Relaxed structures from a DFT study of these cases:
- interstitial O in TiSi2 (Fddd)
- a neutral Si vacancy in TiSi2 (Fddd)
- O trapped at a vacancy of Si in TiSi2 (Fddd)
- a neutral Ti vacancy in TiSi2 (Fddd)
- O trapped at a vacancy of Ti in TiSi2 (Fddd)
- O migration by the interstitial mechanism in TiSi2 (Fddd)

They can include metastable forms, forms that only their symmetry keeps from distorting, and reference structures, such as a clean host or a free molecule. Many lattices were held, and may come from another functional. Learned potentials proposed many of the starting structures, and made any amorphous part.

A supercell (1 O, 64 Si and 32 Ti atoms), relaxed in r2SCAN:
97
Lattice="0 8.2339 8.5237 0 -8.2339 8.5237 9.5627 -8.2339 0" pbc="T T T"
Si 8.358 -8.951 2.118
Ti 8.369 -6.177 2.126
Si 5.98 -4.833 2.126
Si 3.594 -3.4 2.118
Ti 1.195 -2.059 2.112
Si 1.197 0.71 2.124
Si 9.558 -10.992 4.214
Si 7.162 -9.56 4.245
Ti 9.549 -8.223 4.233
Si 7.157 -6.889 4.25
Si 4.795 -5.462 4.25
Ti 2.403 -4.128 4.233
Si 4.79 -2.791 4.245
Si 2.394 -1.36 4.214
Ti 4.781 -8.23 4.26
Si 9.553 -5.459 4.258
Ti 7.17 -4.121 4.26
Ti 4.774 -0.003 4.263
Si 2.388 1.345 4.261
Ti 8.357 -10.299 6.335
Si 1.172 -3.423 6.29
Ti 3.595 -2.053 6.335
Si 1.218 -0.694 6.289
Si 8.369 -13.078 6.399
Si 5.973 -8.96 6.388
Si 3.59 -7.522 6.4
Si 8.354 -7.5 6.373
Ti 1.2 -6.189 6.386
Ti 5.976 -6.175 6.399
Si 3.598 -4.85 6.373
Si 8.363 -4.828 6.4
Si 5.979 -3.391 6.388
Ti 8.356 -2.049 6.413
Si 5.967 -0.713 6.399
Si 3.583 0.727 6.399
Ti 1.189 2.072 6.386
Si 1.198 4.835 6.412
Si 9.421 -9.304 8.322
Si 2.531 -3.046 8.323
Si 7.175 -13.683 8.524
Si 7.196 -10.988 8.518
Si 4.783 -9.577 8.528
Ti 2.393 -8.243 8.525
Ti 7.147 -8.209 8.527
Si 0.009 -6.88 8.524
Si 4.782 -6.906 8.533
Si 9.561 -6.857 8.543
Si 2.391 -5.494 8.543
Si 7.17 -5.444 8.533
Ti 0.034 -4.071 8.516
Ti 4.806 -4.142 8.527
Ti 9.559 -4.108 8.525
Si 7.17 -2.773 8.528
Si 4.756 -1.363 8.518
Si 9.56 -1.342 8.527
Ti 2.355 -0.046 8.516
Ti 7.166 0.007 8.521
Si 4.777 1.332 8.524
Si 2.381 2.763 8.524
Ti 4.786 4.11 8.521
Si 2.393 5.46 8.527
O 1.194 -2.058 8.878
Ti 5.981 -10.293 10.65
Si 3.594 -8.95 10.645
Si 8.358 -3.4 10.645
Ti 5.971 -2.058 10.65
Ti 3.583 2.059 10.649
Si 1.192 3.407 10.648
Si 8.356 -11.621 10.672
Si 8.357 -8.957 10.658
Si 5.974 -7.511 10.667
Ti 3.592 -6.184 10.663
Ti 8.36 -6.167 10.663
Si 1.204 -4.864 10.669
Si 5.978 -4.84 10.667
Si 3.594 -3.394 10.657
Si 3.596 -0.731 10.672
Si 1.185 0.748 10.67
Si 5.972 0.716 10.65
Ti 1.195 -2.059 10.82
Si 7.162 -9.576 12.796
Si 7.174 -6.896 12.793
Si 4.778 -5.454 12.793
Ti 2.386 -4.106 12.801
Ti 7.178 -4.114 12.786
Si 4.789 -2.775 12.796
Ti 0.003 -0.011 12.801
Si 2.399 1.342 12.782
Si 0.001 2.771 12.785
Si 9.533 -11.036 12.855
Si 2.42 -1.315 12.855
Si 8.37 -7.509 14.921
Ti 5.976 -6.175 14.922
Si 3.583 -4.842 14.921
Si 5.985 -3.404 14.922
Ti 3.596 -2.068 14.937
Si 1.191 -0.718 14.936

A supercell (1 O, 64 Si and 32 Ti atoms), relaxed in r2SCAN:
97
Lattice="0 8.2339 8.5237 0 -8.2339 8.5237 9.5627 -8.2339 0" pbc="T T T"
Si 0.941 0.487 1.855
Si 8.334 -8.989 2.149
Ti 8.359 -6.157 2.11
Si 5.977 -4.838 2.135
Si 3.597 -3.403 2.135
Ti 1.201 -2.113 2.11
O 1.794 1.015 3.208
Ti 0.054 0.054 4.24
Si 7.178 -9.568 4.264
Ti 4.792 -8.235 4.255
Si 7.173 -6.879 4.258
Si 4.786 -5.46 4.269
Si 9.531 -5.397 4.285
Ti 2.395 -4.146 4.263
Ti 7.173 -4.111 4.263
Si 0.003 -2.778 4.255
Si 4.794 -2.8 4.267
Si 2.428 -1.481 4.255
Ti 4.792 -0.016 4.282
Si 2.649 1.591 4.539
Si 8.362 -13.063 6.382
Ti 8.379 -10.284 6.387
Si 5.982 -8.94 6.389
Si 3.592 -7.51 6.375
Si 8.379 -7.513 6.385
Ti 1.199 -6.165 6.373
Ti 5.978 -6.179 6.399
Si 3.583 -4.845 6.403
Si 8.346 -4.82 6.408
Si 1.2 -3.383 6.385
Si 5.976 -3.41 6.396
Ti 3.599 -2.075 6.405
Ti 8.358 -2.053 6.393
Si 1.229 -0.688 6.369
Si 5.993 -0.733 6.399
Ti 1.179 2.094 6.45
Si 1.179 4.86 6.406
Si 3.647 0.631 6.486
Si 9.5 -15.039 8.427
Si 7.156 -13.675 8.517
Ti 4.792 -12.355 8.523
Ti 9.551 -12.333 8.51
Si 7.174 -10.998 8.52
Si 4.803 -9.588 8.508
Ti 2.406 -8.267 8.469
Ti 7.171 -8.23 8.517
Si 4.77 -6.894 8.533
Si 9.556 -6.898 8.542
Si 2.358 -5.486 8.546
Si 7.167 -5.468 8.527
Ti 4.77 -4.123 8.528
Si 2.388 -2.792 8.53
Si 7.164 -2.785 8.526
Si 0.004 -1.329 8.513
Si 4.787 -1.345 8.534
Ti 2.388 -0.008 8.543
Ti 7.181 0 8.523
Si 4.8 1.356 8.549
Si 2.4 2.767 8.546
Ti 0.002 4.116 8.529
Si 2.407 5.435 8.51
Si 0.003 6.877 8.502
Si 8.356 -11.609 10.649
Si 3.619 -9.012 10.632
Si 8.363 -8.949 10.647
Si 8.363 -3.397 10.65
Ti 5.976 -10.298 10.653
Si 5.976 -7.53 10.657
Ti 3.53 -6.231 10.678
Ti 8.357 -6.173 10.661
Si 5.971 -4.84 10.651
Si 1.16 -4.701 10.66
Si 3.584 -3.396 10.66
Ti 5.977 -2.064 10.661
Ti 1.192 -2.031 10.653
Si 3.591 -0.72 10.659
Si 1.195 0.718 10.659
Si 5.988 0.712 10.659
Ti 3.591 2.053 10.665
Si 1.194 3.386 10.655
Si 9.552 -11.006 12.781
Si 7.172 -9.57 12.781
Ti 9.559 -8.228 12.775
Si 7.162 -6.886 12.78
Si 9.558 -5.454 12.781
Si 4.818 -5.417 12.765
Ti 2.385 -4.06 12.805
Ti 7.172 -4.111 12.778
Si 4.785 -2.776 12.79
Si 2.392 -1.326 12.784
Si 2.392 1.341 12.78
Si 8.348 -7.53 14.889
Ti 5.968 -6.174 14.916
Si 3.584 -4.814 14.939
Si 5.986 -3.389 14.914
Ti 3.585 -2.056 14.911
Si 1.187 -0.707 14.893

A supercell (1 O, 64 Si and 32 Ti atoms), relaxed in r2SCAN:
97
Lattice="0 8.2339 8.5237 0 -8.2339 8.5237 9.5627 -8.2339 0" pbc="T T T"
Si 8.358 -8.999 2.132
Ti 8.33 -6.293 2.142
Si 5.901 -4.912 2.15
Si 3.592 -3.404 2.126
Ti 1.197 -2.085 2.128
Si 1.188 0.594 2.123
Si 9.557 -11.017 4.245
Ti 2.397 -4.116 4.247
Si 2.393 -1.345 4.242
Si 7.162 -9.594 4.258
Ti 4.781 -8.239 4.277
Ti 9.552 -8.249 4.263
Si 7.156 -6.918 4.286
Si 4.766 -5.467 4.28
Si 9.511 -5.435 4.276
Ti 7.171 -4.125 4.265
Si 4.79 -2.78 4.255
Ti 4.772 -0.001 4.259
Si 2.385 1.326 4.273
Si 1.214 -3.376 6.343
Si 8.344 -13.095 6.36
Ti 8.382 -10.296 6.381
Si 5.983 -8.952 6.397
Si 3.588 -7.508 6.401
Si 8.368 -7.508 6.395
Ti 1.196 -6.165 6.388
Ti 5.976 -6.176 6.404
Si 3.591 -4.815 6.391
Si 8.361 -4.816 6.409
Si 5.979 -3.386 6.397
Ti 3.597 -2.045 6.369
Ti 8.355 -2.048 6.425
Si 1.215 -0.709 6.382
Si 5.979 -0.702 6.391
Si 3.588 0.729 6.397
Ti 1.191 2.069 6.39
Si 1.198 4.829 6.42
Ti 0.024 -4.133 8.406
Si 7.168 -13.705 8.536
Ti 4.795 -12.351 8.523
Si 7.176 -10.968 8.494
Si 4.783 -9.562 8.529
Ti 2.395 -8.232 8.519
Ti 7.163 -8.214 8.521
Si 0.014 -6.902 8.523
Si 4.779 -6.884 8.53
Si 9.561 -6.88 8.518
Si 7.17 -5.454 8.529
Si 2.397 -5.417 8.51
Ti 4.787 -4.109 8.526
Si 7.169 -2.778 8.533
Si 2.429 -2.744 8.471
Si 4.79 -1.335 8.514
Si 0.005 -1.245 8.483
Ti 2.396 0.018 8.53
Ti 7.179 0.002 8.524
Si 4.78 1.335 8.525
Si 2.393 2.782 8.524
Ti 0 4.121 8.532
Si 2.398 5.461 8.527
Si 0.01 6.878 8.532
O 0.299 -3.631 10.323
Si 8.113 -11.863 10.576
Ti 5.994 -10.301 10.65
Si 3.589 -8.952 10.648
Si 3.626 -0.695 10.647
Si 8.357 -8.949 10.65
Si 5.969 -7.516 10.656
Ti 3.565 -6.16 10.653
Ti 8.363 -6.183 10.65
Si 1.163 -5.14 10.729
Si 5.971 -4.847 10.652
Si 3.56 -3.388 10.655
Si 8.362 -3.419 10.655
Ti 5.962 -2.075 10.654
Ti 1.246 -1.923 10.652
Si 5.968 0.696 10.66
Si 1.196 0.79 10.654
Ti 3.578 2.055 10.66
Si 1.195 3.404 10.652
Si 7.175 -9.578 12.789
Si 7.168 -6.9 12.782
Si 4.778 -5.457 12.785
Ti 2.389 -4.137 12.814
Ti 7.163 -4.126 12.777
Si 4.774 -2.782 12.787
Si 2.412 -1.329 12.804
Ti 0.005 -0.01 12.769
Si 2.396 1.34 12.794
Si 0.003 2.769 12.771
Si 0.014 -2.754 12.895
Si 8.373 -7.52 14.911
Ti 5.976 -6.176 14.914
Si 3.588 -4.834 14.924
Si 5.973 -3.406 14.902
Ti 3.593 -2.056 14.924
Si 1.194 -0.713 14.918

A supercell (1 O, 64 Si and 32 Ti atoms), relaxed in r2SCAN:
97
Lattice="0 8.2339 8.5237 0 -8.2339 8.5237 9.5627 -8.2339 0" pbc="T T T"
Si 8.36 -8.967 2.132
Ti 8.361 -6.233 2.129
Si 3.57 -3.408 2.132
Ti 1.193 -2.064 2.134
Si 1.205 0.65 2.128
Si 5.805 -4.964 2.167
Si 9.529 -5.381 4.239
Si 2.406 -1.362 4.242
Si 7.177 -9.589 4.271
Ti 9.56 -8.233 4.254
Si 7.164 -6.916 4.266
Si 4.74 -5.486 4.297
Ti 2.389 -4.122 4.268
Ti 7.142 -4.139 4.268
Si 0.004 -2.784 4.262
Si 4.775 -2.785 4.262
Ti 4.781 -0.005 4.262
Si 2.391 1.342 4.259
Si 1.237 -0.718 6.345
Si 8.361 -13.079 6.402
Ti 8.38 -10.293 6.391
Si 5.98 -8.952 6.393
Si 3.591 -7.516 6.395
Si 8.381 -7.504 6.387
Ti 1.208 -6.169 6.404
Ti 5.985 -6.176 6.394
Si 3.594 -4.818 6.398
Si 8.363 -4.817 6.402
Si 1.209 -3.379 6.387
Si 5.979 -3.389 6.397
Ti 3.592 -2.054 6.383
Ti 8.36 -2.045 6.424
Si 5.982 -0.708 6.386
Si 3.581 0.723 6.39
Ti 1.184 2.076 6.372
Si 1.202 4.832 6.423
Si 7.023 -10.946 8.418
Si 0.021 -1.121 8.421
Si 7.151 -13.688 8.547
Si 4.762 -9.57 8.517
Ti 7.192 -8.251 8.531
Ti 2.398 -8.234 8.518
Si 0.006 -6.917 8.512
Si 4.791 -6.9 8.514
Si 7.171 -5.457 8.525
Si 2.434 -5.441 8.515
Ti 0.043 -4.115 8.527
Ti 4.79 -4.119 8.526
Ti 9.557 -4.117 8.536
Si 2.437 -2.789 8.504
Si 7.173 -2.779 8.535
Si 4.803 -1.348 8.51
Ti 2.385 -0.002 8.53
Ti 7.177 0.002 8.521
Si 4.765 1.324 8.521
Si 0.001 1.397 8.533
Si 2.38 2.778 8.518
Ti 4.753 4.101 8.512
Si 2.388 5.462 8.532
Si 0.003 6.886 8.535
O 9.306 -11.2 10.171
Si 7.864 -11.934 10.467
Ti 5.946 -10.295 10.643
Si 3.647 -0.697 10.638
Si 3.592 -8.96 10.651
Si 8.289 -8.797 10.697
Si 5.97 -7.495 10.653
Ti 3.613 -6.205 10.651
Ti 8.365 -6.131 10.666
Si 1.288 -5.088 10.673
Si 5.983 -4.839 10.658
Si 3.607 -3.428 10.654
Si 8.366 -3.399 10.663
Ti 5.977 -2.062 10.659
Ti 1.276 -2 10.656
Si 5.97 0.69 10.653
Si 1.187 0.767 10.663
Ti 3.557 2.043 10.661
Si 1.193 3.406 10.661
Si 7.191 -9.626 12.774
Si 7.17 -6.903 12.783
Si 4.781 -5.455 12.786
Ti 2.375 -4.107 12.774
Ti 7.176 -4.126 12.79
Si 4.774 -2.774 12.779
Si 2.422 -1.317 12.811
Ti 0.005 -0.026 12.778
Ti 4.782 -0.013 12.794
Si 2.384 1.336 12.796
Si 0.006 2.773 12.799
Si 0.039 -2.783 12.899
Si 8.37 -7.507 14.91
Ti 5.977 -6.175 14.92
Si 3.565 -4.84 14.906
Si 5.94 -3.435 14.883
Ti 3.586 -2.058 14.92
Si 1.196 -0.718 14.923

A supercell (1 O, 64 Si and 32 Ti atoms), relaxed in r2SCAN:
97
Lattice="0 8.2339 8.5237 0 -8.2339 8.5237 9.5627 -8.2339 0" pbc="T T T"
Si 8.361 -8.937 2.122
Ti 8.365 -6.176 2.126
Si 5.969 -4.842 2.132
Si 3.596 -3.359 2.142
Ti 1.194 -1.98 2.13
Si 1.194 0.728 2.13
Si 0.01 -2.754 4.25
Si 7.17 -9.565 4.25
Ti 4.79 -8.229 4.275
Si 7.174 -6.886 4.257
Si 9.554 -5.47 4.26
Si 4.786 -5.436 4.278
Ti 2.402 -4.092 4.283
Ti 7.17 -4.117 4.259
Si 4.777 -2.767 4.278
Si 2.396 -1.327 4.276
Ti 0.002 -0.001 4.259
Ti 4.777 0.007 4.282
Si 2.39 1.339 4.268
Si 8.366 -13.084 6.394
Ti 8.35 -10.309 6.367
Si 5.976 -8.972 6.392
Si 3.597 -7.533 6.411
Si 8.354 -7.533 6.374
Ti 1.198 -6.167 6.397
Ti 5.976 -6.182 6.392
Si 3.587 -4.834 6.403
Si 8.364 -4.834 6.381
Si 1.184 -3.394 6.397
Si 5.976 -3.412 6.392
Ti 3.578 -2.062 6.404
Ti 8.373 -2.062 6.381
Si 1.188 -0.725 6.416
Si 5.976 -0.705 6.392
Si 3.559 0.712 6.432
Ti 1.19 2.067 6.388
Si 1.205 4.84 6.387
Si 9.561 -15.129 8.517
Si 7.167 -13.693 8.518
Ti 9.557 -12.371 8.525
Si 7.149 -11.024 8.513
Si 4.781 -9.565 8.534
Si 9.477 -9.634 8.473
Ti 2.387 -8.236 8.524
Ti 7.162 -8.229 8.509
Si 4.777 -6.886 8.528
Si 9.501 -6.873 8.474
Si 2.398 -5.47 8.524
Si 7.166 -5.436 8.506
Ti 4.781 -4.117 8.525
Ti 9.549 -4.092 8.502
Si 2.4 -2.792 8.524
Si 7.175 -2.767 8.507
Si 4.807 -1.376 8.504
Si 9.556 -1.327 8.508
Ti 7.174 0.006 8.503
Si 4.776 1.34 8.527
Si 2.37 2.789 8.527
Ti 4.765 4.115 8.526
Si 2.379 5.48 8.534
Ti 2.317 -0.017 8.647
Si 8.333 -11.658 10.643
Ti 8.348 -6.139 10.643
Si 8.355 -3.359 10.643
Ti 5.997 -2.072 10.648
Si 3.772 -0.731 10.644
Ti 5.955 -10.306 10.66
Si 8.179 -8.965 10.664
Si 3.59 -8.937 10.662
Si 5.951 -7.503 10.651
Ti 3.586 -6.176 10.659
Si 1.194 -4.9 10.654
Si 5.983 -4.843 10.653
Si 3.619 -3.424 10.665
Ti 1.194 -2.172 10.654
O 1.194 -0.302 10.654
Si 6 0.731 10.657
Si 1.194 1.345 10.655
Ti 3.603 2.095 10.666
Si 1.194 3.705 10.654
Ti 0.071 -0.017 12.662
Si 9.551 -11.026 12.784
Si 7.145 -9.61 12.804
Si 7.175 -6.894 12.781
Si 4.785 -5.459 12.791
Ti 2.395 -4.137 12.783
Ti 7.187 -4.119 12.781
Si 4.802 -2.79 12.795
Si 2.474 -1.399 12.835
Si 2.45 1.361 12.835
Si 0.019 2.789 12.781
Si 8.392 -7.522 14.877
Ti 5.976 -6.194 14.916
Si 3.585 -4.85 14.914
Si 5.976 -3.424 14.916
Ti 3.601 -2.075 14.941
Si 1.2 -0.725 14.892

A supercell (1 O, 64 Si and 32 Ti atoms), relaxed in r2SCAN:
97
Lattice="0 8.2339 8.5237 0 -8.2339 8.5237 9.5627 -8.2339 0" pbc="T T T"
Si 8.362 -8.953 2.128
Ti 8.357 -6.185 2.132
Si 5.973 -4.825 2.132
Si 3.581 -3.374 2.127
Ti 1.196 -2.054 2.13
Si 1.186 0.703 2.129
Si 7.198 -9.569 4.264
Ti 9.559 -8.237 4.261
Si 7.171 -6.893 4.272
Si 9.521 -5.456 4.271
Si 4.784 -5.444 4.268
Ti 2.399 -4.109 4.258
Ti 7.157 -4.117 4.273
Si 0.015 -2.777 4.259
Si 4.78 -2.774 4.259
Si 2.392 -1.348 4.251
Ti 4.78 0 4.266
Si 2.387 1.302 4.267
Si 8.404 -13.084 6.404
Ti 8.368 -10.296 6.38
Si 5.975 -8.957 6.393
Si 3.578 -7.514 6.388
Si 8.364 -7.521 6.391
Ti 1.21 -6.189 6.388
Ti 5.968 -6.178 6.398
Si 3.585 -4.833 6.397
Si 8.352 -4.825 6.398
Si 1.206 -3.397 6.394
Si 5.962 -3.393 6.405
Ti 8.357 -2.06 6.409
Ti 3.586 -2.048 6.374
Si 1.198 -0.721 6.375
Si 5.975 -0.711 6.392
Si 3.588 0.726 6.395
Ti 1.184 2.061 6.384
Si 1.188 4.848 6.391
Si 7.181 -13.675 8.524
Si 7.168 -10.992 8.529
Si 4.767 -9.57 8.52
Si 9.525 -9.531 8.46
Ti 2.388 -8.24 8.522
Ti 7.158 -8.229 8.519
Si -0.001 -6.895 8.517
Si 4.769 -6.896 8.53
Si 9.559 -6.882 8.522
Si 7.181 -5.466 8.511
Si 2.385 -5.44 8.522
Ti 0.009 -4.092 8.545
Ti 9.556 -4.112 8.521
Si 2.398 -2.783 8.49
Si 7.178 -2.776 8.535
Si 4.788 -1.382 8.502
Si 9.557 -1.343 8.534
Ti 2.382 -0.013 8.518
Ti 7.176 0.009 8.516
Si 4.784 1.349 8.529
Si 2.374 2.779 8.513
Ti 4.776 4.116 8.528
Si 2.381 5.457 8.526
Ti 4.767 -4.105 8.553
Si 3.776 -0.452 10.54
Si 1.123 -4.98 10.645
Si 6.079 -4.89 10.646
Ti 1.026 -2.019 10.602
Si 1.223 0.753 10.642
Ti 3.592 2.142 10.642
Si 8.315 -11.655 10.657
Ti 5.966 -10.274 10.654
Si 3.577 -8.93 10.657
Si 8.294 -8.916 10.664
Si 5.966 -7.505 10.658
Ti 8.379 -6.172 10.651
Ti 3.571 -6.147 10.668
Si 8.381 -3.397 10.661
Ti 5.999 -2.052 10.666
Si 6.016 0.771 10.66
Si 1.194 3.421 10.652
Si 3.922 -3.538 10.816
O 2.62 -2.607 11.507
Si 9.489 -11.038 12.814
Si 7.153 -9.584 12.797
Si 7.182 -6.908 12.782
Si 4.814 -5.448 12.781
Ti 2.361 -4.174 12.81
Ti 7.215 -4.135 12.807
Si 2.48 -1.214 12.778
Ti 0.043 -0.047 12.758
Ti 4.779 -0.009 12.773
Si 2.409 1.388 12.759
Si 0.018 2.767 12.783
Si 4.972 -2.749 12.899
Si 8.385 -7.526 14.903
Ti 5.992 -6.187 14.918
Si 3.599 -4.853 14.924
Ti 3.591 -2.064 14.927
Si 1.183 -0.756 14.942
Si 6.025 -3.444 14.963

A supercell (1 O, 63 Si and 32 Ti atoms), relaxed in r2SCAN:
96
Lattice="0 8.2339 8.5237 0 -8.2339 8.5237 9.5627 -8.2339 0" pbc="T T T"
Ti 4.783 -4.12 0.004
Si 8.366 -8.96 2.13
Ti 8.373 -6.163 2.08
Si 5.974 -4.834 2.124
Si 3.584 -3.39 2.13
Ti 1.194 -2.07 2.13
Si 1.2 0.73 2.116
O 8.447 -6.045 3.984
Si 9.557 -10.984 4.265
Si 7.179 -9.566 4.258
Ti 9.536 -8.126 4.268
Si 4.807 -5.481 4.264
Ti 7.25 -4.224 4.272
Ti 2.398 -4.11 4.264
Si 4.779 -2.781 4.256
Si 2.378 -1.317 4.263
Ti 4.765 0.004 4.264
Si 2.33 1.411 4.257
Si 7.096 -7.064 4.402
Si 8.371 -13.069 6.384
Ti 8.366 -10.302 6.402
Si 5.972 -8.961 6.407
Si 3.579 -7.518 6.394
Ti 1.204 -6.167 6.378
Ti 5.965 -6.177 6.444
Si 3.597 -4.832 6.385
Si 1.198 -3.39 6.388
Si 5.984 -3.4 6.377
Ti 3.591 -2.061 6.383
Ti 8.37 -2.065 6.391
Si 1.192 -0.715 6.377
Si 5.977 -0.721 6.387
Si 3.563 0.722 6.383
Ti 1.182 2.072 6.413
Si 1.166 4.787 6.374
Si 8.387 -7.496 6.483
Si 8.328 -4.817 6.539
Si 7.162 -13.674 8.482
Ti 9.558 -12.348 8.508
Si 7.163 -11.004 8.527
Si 4.771 -9.581 8.531
Ti 2.386 -8.235 8.527
Ti 7.168 -8.24 8.545
Si 0.02 -6.912 8.479
Si 4.774 -6.906 8.537
Si 2.397 -5.46 8.512
Ti 4.79 -4.116 8.519
Si 2.398 -2.772 8.517
Si 7.171 -2.77 8.524
Si 0.01 -1.34 8.52
Si 4.786 -1.337 8.518
Ti 2.385 0.003 8.521
Ti 7.173 0.004 8.513
Si 4.776 1.331 8.518
Si 2.389 2.78 8.529
Si 2.396 5.459 8.514
Si -0.001 6.895 8.527
Si 7.165 -5.474 8.576
Si 0.01 1.356 8.575
Ti 0.014 4.135 8.567
Si 8.376 -11.597 10.649
Si 1.253 -4.816 10.597
Si 3.595 -3.396 10.646
Ti 5.976 -10.288 10.659
Si 3.58 -8.956 10.659
Si 8.368 -8.963 10.661
Si 5.976 -7.517 10.671
Ti 3.593 -6.176 10.651
Ti 8.368 -6.176 10.686
Si 5.97 -4.83 10.671
Si 8.361 -3.399 10.668
Ti 1.201 -2.068 10.659
Ti 5.979 -2.054 10.657
Si 3.585 -0.724 10.65
Si 1.205 0.703 10.673
Si 5.978 0.727 10.66
Ti 3.594 2.061 10.659
Si 1.204 3.394 10.67
Si 7.177 -9.599 12.787
Si 7.172 -6.906 12.795
Si 4.777 -5.458 12.79
Ti 2.417 -4.105 12.782
Ti 7.174 -4.12 12.789
Si 0.018 -2.831 12.794
Si 4.79 -2.778 12.781
Si 2.389 -1.346 12.79
Ti 0.004 -0.025 12.789
Ti 4.767 -0.017 12.784
Si 2.391 1.339 12.782
Si 0.006 2.771 12.79
Si 8.37 -7.524 14.904
Ti 5.974 -6.181 14.908
Si 3.588 -4.84 14.92
Si 5.977 -3.4 14.915
Ti 3.594 -2.064 14.911
Si 1.2 -0.731 14.915

A supercell (1 O, 64 Si and 31 Ti atoms), relaxed in r2SCAN:
96
Lattice="0 8.2339 8.5237 0 -8.2339 8.5237 9.5627 -8.2339 0" pbc="T T T"
Ti 8.368 -6.143 2.108
Si 5.976 -4.836 2.12
Si 3.586 -3.399 2.12
Ti 1.194 -2.093 2.109
Si 8.453 -8.868 2.241
Si 1.109 0.632 2.242
Si 9.541 -11.079 4.224
Si 7.138 -9.621 4.244
Si 7.101 -6.865 4.189
Si 4.782 -5.449 4.244
Ti 2.391 -4.133 4.246
Ti 7.171 -4.102 4.246
Si 4.779 -2.786 4.244
Si 2.458 -1.366 4.192
Si 2.425 1.387 4.242
Si 0.021 2.845 4.223
O 0.002 0.005 5.717
Si 8.366 -13.076 6.387
Ti 8.379 -10.281 6.398
Si 5.995 -8.939 6.386
Si 3.574 -7.519 6.387
Ti 1.195 -6.178 6.386
Ti 5.992 -6.183 6.364
Si 8.379 -4.852 6.369
Si 3.586 -4.847 6.374
Si 1.183 -3.387 6.37
Si 5.976 -3.389 6.374
Ti 3.57 -2.053 6.364
Ti 8.367 -2.058 6.387
Si 5.988 -0.718 6.387
Si 3.564 0.701 6.385
Ti 1.182 2.044 6.397
Si 1.195 4.839 6.387
Si 8.288 -7.368 6.487
Si 1.272 -0.87 6.484
Si 7.165 -13.706 8.507
Ti 9.558 -12.371 8.523
Si 7.174 -11.015 8.517
Si 4.791 -9.582 8.511
Ti 2.38 -8.226 8.534
Ti 7.175 -8.244 8.543
Si 0.019 -6.915 8.535
Si 4.79 -6.904 8.508
Si 2.386 -5.469 8.516
Si 7.174 -5.446 8.52
Ti 4.781 -4.118 8.508
Si 2.388 -2.79 8.52
Si 7.175 -2.767 8.517
Si 4.773 -1.332 8.508
Si 9.543 -1.322 8.535
Ti 2.387 0.007 8.544
Ti 7.181 -0.01 8.534
Si 4.77 1.346 8.511
Si 2.388 2.779 8.516
Ti 0.003 4.135 8.523
Si 2.397 5.47 8.507
Si 9.554 -9.588 8.565
Si 0.008 1.352 8.566
Si 8.373 -11.625 10.643
Ti 5.989 -10.294 10.646
Si 3.606 -8.931 10.63
Ti 3.584 -6.19 10.641
Si 1.213 -4.85 10.642
Si 8.349 -3.385 10.643
Ti 5.979 -2.045 10.642
Si 5.956 0.695 10.629
Ti 3.573 2.058 10.646
Si 1.19 3.39 10.643
Si 8.372 -8.943 10.673
Si 5.985 -7.507 10.655
Ti 8.356 -6.177 10.659
Si 5.97 -4.839 10.651
Si 3.592 -3.396 10.651
Ti 1.206 -2.058 10.658
Si 3.577 -0.728 10.655
Si 1.19 0.707 10.674
Si 7.174 -9.58 12.782
Ti 4.785 -8.233 12.777
Si 7.175 -6.895 12.79
Si 4.769 -5.456 12.774
Si 9.557 -5.449 12.78
Ti 2.39 -4.101 12.778
Ti 7.172 -4.134 12.778
Si 0.005 -2.786 12.779
Si 4.793 -2.78 12.774
Si 2.387 -1.34 12.79
Ti 0 -0.001 12.793
Ti 4.778 -0.003 12.777
Si 2.388 1.345 12.782
Si 8.368 -7.518 14.925
Ti 5.968 -6.175 14.907
Si 3.582 -4.836 14.903
Si 5.98 -3.401 14.903
Ti 3.593 -2.062 14.907
Si 1.194 -0.718 14.924
Ti 4.781 -4.118 17.033
